Relaxed structures: I4/mmm SrGa4(112) on C2/m CuAl(001)

2 cells of SrGa4(112) on 3 of CuAl(001), with [1-31] along [1-30]; the film is strained by −2.2% and −3.2% in the plane and +2.3% along its normal. The learned potential PET-MAD placed the film on the substrate, for up to three pairs of terminations. DFT then relaxed up to 6 Å on each side of the interface, with the rest of the substrate held and the rest of the film rigid, and the same atoms of each slab alone.

The interface (45 Al, 45 Cu, 40 Ga and 10 Sr atoms), relaxed in r2SCAN+rVV10:
140
Lattice="6.0933 5.966 0 -6.0933 5.966 0 0 0 43.2" pbc="T T F"
Cu -0.007 0.29 7.249
Cu -2.038 6.256 7.249
Cu 2.024 6.256 7.249
Al -4.069 7.652 7.243
Al -0.007 7.652 7.243
Al 4.055 7.652 7.243
Al -4.068 4.882 7.389
Al -0.006 4.882 7.389
Al 4.056 4.882 7.389
Cu -0.005 2.494 8.394
Cu -2.036 4.038 8.44
Cu 2.026 4.038 8.44
Cu -2.036 8.46 8.394
Cu 2.026 8.46 8.394
Cu -0.005 10.004 8.44
Al 0 0.186 9.736
Al -2.031 6.152 9.736
Al 2.031 6.152 9.736
Al -2.032 2.207 9.981
Al 2.03 2.207 9.981
Al -0.001 8.173 9.981
Al -4.066 4.18 10.226
Al -0.004 4.18 10.226
Al 4.058 4.18 10.226
Cu -4.064 6.29 11.442
Cu -0.002 6.29 11.442
Cu 4.061 6.29 11.442
Cu -0.001 1.933 11.475
Cu -2.033 7.899 11.475
Cu 2.03 7.899 11.475
Al -2.031 5.571 12.731
Al 2.031 5.571 12.731
Al 0 11.537 12.731
Al -2.031 2.684 12.782
Al 2.031 2.684 12.782
Cu -4.062 4.128 12.756
Cu 0 4.128 12.756
Cu 4.062 4.128 12.756
Al 0 8.65 12.782
Cu -4.062 6.315 14.034
Cu 0 6.315 14.034
Cu 4.062 6.315 14.034
Cu 0 1.987 14.102
Cu -2.031 7.953 14.102
Cu 2.031 7.953 14.102
Al -4.062 4.069 15.346
Al 0 4.069 15.346
Al 4.062 4.069 15.346
Al 0 0.113 15.561
Al -2.031 6.079 15.561
Al 2.031 6.079 15.561
Al -2.031 2.123 15.777
Al 2.031 2.123 15.777
Al 0 8.088 15.777
Cu -2.031 4.204 17.021
Cu 2.031 4.204 17.021
Cu 0 10.17 17.021
Cu -4.062 5.842 17.088
Cu 0 5.842 17.088
Cu 4.062 5.842 17.088
Al -2.031 9.491 18.343
Al 0.013 0.607 18.389
Cu -2.031 2.072 18.385
Cu 2.038 2.059 18.368
Al -0.003 3.519 18.361
Al -2.03 6.559 18.432
Al 2.019 6.573 18.389
Cu -0.006 8.025 18.368
Al 2.035 9.485 18.36
Cu 4.062 5.897 19.624
Cu -2.03 4.204 19.723
Cu 2.014 4.224 19.668
Cu -4.052 5.843 19.695
Cu -0.008 5.843 19.696
Cu 0.019 10.189 19.668
Al -4.043 7.889 20.99
Al -0.016 7.888 20.994
Al 4.063 4.102 21.147
Al 4.064 7.881 21.064
Al -4.032 4.071 21.32
Al -0.029 4.076 21.326
Al 0.025 0.066 21.376
Al 2.009 6.031 21.38
Al -2.032 6.014 21.481
Cu 2.087 3.809 22.431
Cu -0.052 9.779 22.429
Cu -2.028 8.185 22.617
Cu 0.063 2.082 22.666
Cu -2.032 3.722 22.687
Cu 1.972 8.049 22.671
Ga -5.019 4.966 24.141
Ga 0.985 4.972 24.148
Sr 4.072 6.052 24.271
Ga 2.731 3.011 24.642
Ga -0.679 8.975 24.636
Ga -0.693 3.207 24.769
Ga 2.745 9.167 24.781
Sr -2.019 6.082 24.886
Ga 0.943 1.281 25.097
Ga 1.102 7.249 25.106
Ga -2.013 9.525 26.814
Ga -2.011 3.496 26.988
Ga -0.38 1.604 27.376
Sr 1.035 4.63 27.412
Ga -3.665 7.634 27.37
Ga -0.37 7.631 27.387
Ga 2.442 7.574 27.366
Sr 1.024 10.595 27.411
Ga 4.07 5.733 27.994
Ga -2.025 5.767 28.054
Ga 1.048 2.034 29.58
Ga 1.048 8 29.58
Sr -2.015 3.103 30.184
Ga -3.477 6.082 30.195
Ga -0.551 6.096 30.174
Ga 2.616 6.082 30.195
Ga 5.542 6.096 30.174
Sr -2.015 9.069 30.184
Ga 1.013 4.179 30.79
Ga 1.013 10.145 30.79
Ga -2 6.417 32.361
Ga 4.093 6.417 32.361
Sr 1.037 1.582 32.835
Sr 1.037 7.548 32.835
Ga -3.656 4.564 32.998
Ga -0.363 4.557 33.014
Ga 2.437 4.564 32.998
Ga -0.363 10.523 33.014
Ga -2.018 2.674 33.439
Ga -2.018 8.64 33.439
Ga -5.041 5.019 35.324
Ga 1.052 5.019 35.324
Ga -0.694 3.189 35.697
Ga 2.794 3.193 35.718
Sr -1.999 6.188 35.735
Sr 4.094 6.188 35.735
Ga -0.694 9.155 35.697
Ga 2.794 9.159 35.718
Ga 1.051 1.457 36.102
Ga 1.051 7.423 36.102

The strained slab of I4/mmm SrGa4(112) alone (40 Ga and 10 Sr atoms), relaxed in r2SCAN+rVV10:
50
Lattice="6.0933 5.966 0 -6.0933 5.966 0 0 0 25.6" pbc="T T F"
Ga 1.031 4.712 6.85
Ga 1.031 10.678 6.849
Ga -0.735 3.001 7.242
Ga 2.799 3 7.242
Ga -0.735 8.967 7.242
Ga 2.799 8.966 7.242
Sr -2.015 5.974 7.252
Sr 4.079 5.973 7.25
Ga 1.03 1.174 7.641
Ga 1.03 7.14 7.642
Ga -2.014 3.506 9.528
Ga -2.014 9.472 9.527
Ga -0.37 1.614 9.945
Ga -3.664 7.582 9.937
Ga -0.37 7.58 9.945
Ga 2.429 7.582 9.937
Sr 1.029 4.615 10.135
Sr 1.029 10.581 10.134
Ga -2.023 5.748 10.624
Ga 4.07 5.748 10.623
Ga 1.043 1.995 12.196
Ga 1.043 7.961 12.196
Sr -2.021 3.064 12.801
Ga -3.483 6.043 12.812
Ga 2.61 6.043 12.812
Ga -0.557 6.057 12.79
Ga 5.537 6.057 12.79
Sr -2.021 9.03 12.801
Ga 1.007 4.14 13.407
Ga 1.007 10.106 13.407
Ga -2.006 6.378 14.977
Ga 4.087 6.378 14.977
Sr 1.031 1.543 15.451
Sr 1.031 7.509 15.451
Ga -3.662 4.525 15.614
Ga -0.369 4.518 15.63
Ga 2.431 4.525 15.614
Ga -0.369 10.484 15.63
Ga -2.023 2.635 16.055
Ga -2.023 8.601 16.055
Ga -5.047 4.98 17.941
Ga 1.046 4.98 17.941
Ga -0.7 3.15 18.313
Ga 2.788 3.154 18.334
Ga -0.7 9.116 18.313
Ga 2.788 9.12 18.334
Sr -2.005 6.149 18.351
Sr 4.088 6.149 18.351
Ga 1.045 1.418 18.718
Ga 1.045 7.384 18.718

The interface (45 Al, 45 Cu, 40 Ga and 10 Sr atoms), relaxed in r2SCAN+rVV10:
140
Lattice="6.0933 5.966 0 -6.0933 5.966 0 0 0 43.2" pbc="T T F"
Al -0.003 0.045 7.289
Al -2.037 2.29 7.298
Al 2.025 2.29 7.298
Al -2.034 6.011 7.289
Al 2.028 6.011 7.289
Al -0.006 8.256 7.298
Al -4.069 4.137 7.653
Al -0.007 4.137 7.653
Al 4.056 4.137 7.653
Cu -0.003 1.963 8.889
Cu -4.064 6.32 8.853
Cu -0.002 6.32 8.853
Cu 4.061 6.32 8.853
Cu -2.034 7.929 8.889
Cu 2.028 7.929 8.889
Al -2.033 2.708 10.199
Al 2.029 2.708 10.199
Cu -4.066 4.15 10.23
Cu -0.004 4.15 10.23
Cu 4.058 4.15 10.23
Al -2.033 5.584 10.164
Al 2.029 5.584 10.164
Al -0.002 8.674 10.199
Al -0.002 11.55 10.164
Cu -0.002 1.979 11.513
Cu -4.064 6.332 11.489
Cu -0.002 6.332 11.489
Cu 4.06 6.332 11.489
Cu -2.033 7.945 11.513
Cu 2.029 7.945 11.513
Al -4.062 4.069 12.76
Al 0 4.069 12.76
Al 4.062 4.069 12.76
Al 0 0.113 12.975
Al -2.031 6.079 12.975
Al 2.031 6.079 12.975
Al -2.031 2.123 13.191
Al 2.031 2.123 13.191
Al 0 8.088 13.191
Cu -2.031 4.204 14.435
Cu 2.031 4.204 14.435
Cu 0 10.17 14.435
Cu -4.062 5.842 14.502
Cu 0 5.842 14.502
Cu 4.062 5.842 14.502
Al 0 0.62 15.806
Cu -2.031 2.064 15.78
Cu 2.031 2.064 15.78
Al 0 3.508 15.755
Al -2.031 6.586 15.806
Al 2.031 6.586 15.806
Cu 0 8.03 15.78
Al -2.031 9.474 15.755
Al 2.031 9.474 15.755
Cu -2.031 4.252 17.058
Cu 2.031 4.252 17.058
Cu -4.062 5.889 17.126
Cu 0 5.889 17.126
Cu 4.062 5.889 17.126
Cu 0 10.218 17.058
Al 0.002 7.979 18.345
Al -2.037 2.011 18.378
Al 2.041 2.01 18.378
Al -4.061 4.029 18.604
Al 0.002 4.008 18.604
Al 4.065 4.028 18.604
Al 0.002 0.048 18.827
Al -2.025 5.992 18.835
Al 2.028 5.991 18.834
Cu -2.053 8.082 20.013
Cu 2.059 8.082 20.012
Cu 0.004 2.139 20.086
Cu 0.003 9.734 20.112
Cu -2.054 3.767 20.171
Cu 2.061 3.767 20.17
Al 0.004 7.348 21.27
Al 0.004 4.54 21.396
Cu -2.05 5.962 21.438
Cu 2.059 5.961 21.436
Cu 0.005 11.925 21.406
Al -4.104 4.549 21.481
Al 4.114 4.55 21.481
Al -4.105 7.417 21.504
Al 4.115 7.417 21.499
Cu -2.026 8.22 22.456
Cu 2.037 8.217 22.452
Cu 0.005 2.384 22.626
Cu 0.006 9.489 22.646
Cu 2.072 3.861 22.747
Cu -2.061 3.862 22.752
Ga -2.893 6.428 23.906
Ga 2.921 6.434 23.906
Ga -1.499 2.299 24.566
Ga 1.527 2.294 24.556
Sr 0.014 5.426 24.662
Ga -1.329 8.512 24.713
Ga 1.359 8.515 24.71
Sr 0.015 11.521 24.734
Ga -2.973 4.31 25.222
Ga 2.994 4.309 25.215
Ga 0.024 2.131 26.759
Ga 0.021 8.045 26.855
Sr -3.031 6.99 27.334
Sr 3.066 6.991 27.335
Ga -1.562 4.003 27.391
Ga 1.601 4.008 27.404
Ga -1.584 9.97 27.362
Ga 1.62 9.972 27.379
Ga 0.011 5.902 28.034
Ga 0.011 11.869 27.986
Ga -3.01 3.628 29.537
Ga 3.083 3.628 29.537
Sr 0.02 2.559 30.141
Ga -4.609 5.532 30.131
Ga 1.484 5.532 30.131
Sr 0.02 8.525 30.141
Ga -1.442 5.546 30.152
Ga 4.651 5.546 30.152
Ga -3.045 7.449 30.747
Ga 3.048 7.449 30.747
Ga 0.035 5.211 32.318
Ga 0.035 11.177 32.318
Sr -3.021 4.079 32.791
Sr 3.072 4.079 32.791
Ga -4.421 7.07 32.971
Ga -1.621 7.064 32.955
Ga 1.672 7.07 32.971
Ga 4.472 7.064 32.955
Ga 0.017 2.988 33.396
Ga 0.017 8.954 33.396
Ga -3.006 6.608 35.281
Ga 3.087 6.608 35.281
Ga -1.264 2.468 35.675
Ga 1.341 2.473 35.654
Sr 0.036 5.44 35.692
Ga -1.264 8.434 35.675
Ga 1.341 8.439 35.654
Sr 0.036 11.406 35.692
Ga -3.007 4.204 36.059
Ga 3.086 4.204 36.059

The interface (45 Al, 45 Cu, 40 Ga and 10 Sr atoms), relaxed in r2SCAN+rVV10:
140
Lattice="6.0933 5.966 0 -6.0933 5.966 0 0 0 43.2" pbc="T T F"
Cu -0.001 2.421 7.048
Cu -2.032 8.387 7.048
Cu 2.03 8.387 7.048
Cu -2.035 4.031 7.096
Cu 2.027 4.031 7.096
Cu -0.004 9.997 7.096
Al -0.003 0.181 8.174
Al -2.033 2.011 8.246
Al 2.029 2.011 8.246
Al -2.034 6.147 8.174
Al 2.028 6.147 8.174
Al -0.002 7.977 8.246
Al -4.068 4.26 8.584
Al -0.006 4.26 8.584
Al 4.056 4.26 8.584
Cu -0.002 1.959 9.912
Cu -4.064 6.312 9.914
Cu -0.002 6.312 9.914
Cu 4.061 6.312 9.914
Cu -2.034 7.925 9.912
Cu 2.029 7.925 9.912
Al -2.031 5.558 11.135
Al 2.031 5.558 11.135
Al 0 11.524 11.135
Al -2.032 2.704 11.188
Al 2.03 2.704 11.188
Cu -4.065 4.131 11.177
Cu -0.003 4.131 11.177
Cu 4.059 4.131 11.177
Al -0.001 8.67 11.188
Cu -4.062 6.315 12.442
Cu 0 6.315 12.442
Cu 4.062 6.315 12.442
Cu 0 1.987 12.509
Cu -2.031 7.953 12.509
Cu 2.031 7.953 12.509
Al -4.062 4.069 13.753
Al 0 4.069 13.753
Al 4.062 4.069 13.753
Al 0 0.113 13.969
Al -2.031 6.079 13.969
Al 2.031 6.079 13.969
Al -2.031 2.123 14.184
Al 2.031 2.123 14.184
Al 0 8.088 14.184
Cu -2.031 4.204 15.428
Cu 2.031 4.204 15.428
Cu 0 10.17 15.428
Cu -4.062 5.842 15.496
Cu 0 5.842 15.496
Cu 4.062 5.842 15.496
Al 0 3.508 16.748
Al -2.031 9.474 16.748
Al 2.031 9.474 16.748
Al 0 0.62 16.8
Cu -2.031 2.064 16.774
Cu 2.031 2.064 16.774
Al -2.031 6.586 16.8
Al 2.031 6.586 16.8
Cu 0 8.03 16.774
Cu 2.03 4.302 18.044
Cu -2.044 4.252 18.092
Cu -4.063 5.865 18.119
Cu 0.004 5.881 18.125
Cu 4.057 5.88 18.126
Cu 0.012 10.217 18.092
Al 2.028 2.076 19.192
Al 0.019 7.969 19.348
Al 4.041 7.971 19.347
Al -4.064 4.009 19.639
Al 0.005 3.983 19.57
Al 4.055 3.98 19.569
Al -1.957 5.994 19.851
Al 6.015 5.993 19.851
Al 2.032 5.95 19.954
Cu -0.026 2.132 21.083
Cu 2.029 3.632 21.148
Cu -2.009 8.097 21.084
Cu -2.036 3.713 21.152
Cu 2.029 8.093 21.199
Cu 0.001 9.678 21.153
Al -4.065 6.926 21.591
Al 0.013 7.245 22.214
Al 4.045 7.248 22.214
Al -0.025 4.335 22.415
Al 4.082 4.336 22.412
Cu -2.043 5.886 22.41
Cu 0.005 11.853 22.41
Al -4.065 4.355 22.529
Cu 2.029 5.756 22.496
Ga -1.021 6.883 24.504
Ga 5.073 6.881 24.505
Sr 2.024 2.095 24.632
Ga -2.676 4.974 24.759
Ga 0.634 10.938 24.76
Ga 0.718 5.1 24.88
Ga 3.329 5.101 24.874
Sr 2.025 8.036 25.017
Ga -0.973 3.216 25.396
Ga -1.077 9.183 25.397
Ga -4.066 5.484 27
Ga 2.028 5.447 27.174
Ga -2.431 3.609 27.623
Ga 0.384 3.588 27.626
Ga -2.426 9.551 27.636
Ga 0.389 9.578 27.613
Sr -1.023 6.573 27.702
Sr 5.073 6.573 27.703
Ga -4.075 7.686 28.196
Ga 2.018 7.696 28.264
Ga -1.005 3.962 29.822
Ga -1.005 9.928 29.822
Ga 0.562 2.044 30.437
Sr -4.068 5.031 30.426
Sr 2.025 5.031 30.426
Ga -2.604 8.024 30.416
Ga 0.562 8.01 30.437
Ga 3.489 8.024 30.416
Ga -1.04 6.107 31.032
Ga 5.053 6.107 31.032
Ga 2.04 2.379 32.603
Ga 2.04 8.345 32.603
Sr -1.016 3.51 33.077
Sr -1.016 9.476 33.077
Ga 0.384 0.526 33.24
Ga 0.384 6.492 33.24
Ga -2.417 6.485 33.256
Ga 3.677 6.485 33.256
Ga -4.071 4.602 33.681
Ga 2.022 4.602 33.681
Ga -1.001 0.981 35.566
Ga -1.001 6.947 35.566
Ga -2.747 5.117 35.939
Ga 3.346 5.117 35.939
Sr 2.041 2.15 35.977
Ga 0.74 5.121 35.96
Sr 2.041 8.116 35.977
Ga 0.74 11.087 35.96
Ga -1.002 3.385 36.344
Ga -1.002 9.351 36.344
